Relaxed surfaces of LiORb (P4/nmm)

Miller indices refer to the conventional cell with roughly a = 3.5 Å, c = 6.9 Å. A slab's termination, or an adsorbate's site, needn't be the most stable one. Unless it was free, the lattice is the bulk crystal's, which may come from another functional.

A (001) slab (4 Li, 4 O and 4 Rb atoms), relaxed in r2SCAN+rVV10:
12
Lattice="3.5506 0 0 0 3.5506 0 0 0 27.7526" pbc="T T F"
Rb 0 1.775 8.033
O 1.775 0 9.333
Li 0 0 10.318
Li 1.775 1.775 10.318
O 0 1.775 11.322
Rb 1.775 0 12.573
Rb 0 1.775 15.18
O 1.775 0 16.43
Li 0 0 17.435
Li 1.775 1.775 17.435
O 0 1.775 18.42
Rb 1.775 0 19.719

A (001) slab (6 Li, 6 O and 6 Rb atoms), relaxed in r2SCAN+rVV10 with the first 6 atoms held:
18
Lattice="3.5506 0 0 0 3.5506 0 0 0 35.0315" pbc="T T F"
Rb 0 1.775 15.229
O 1.775 0 16.499
Li 0 0 17.516
Li 1.775 1.775 17.516
O 0 1.775 18.533
Rb 1.775 0 19.803
Rb 0 1.775 8.035
O 1.775 0 9.336
Li 0 0 10.319
Li 1.775 1.775 10.319
O 0 1.775 11.325
Rb 1.775 0 12.575
Rb 0 1.775 22.456
O 1.775 0 23.707
Li 0 0 24.712
Li 1.775 1.775 24.712
O 0 1.775 25.696
Rb 1.775 0 26.997
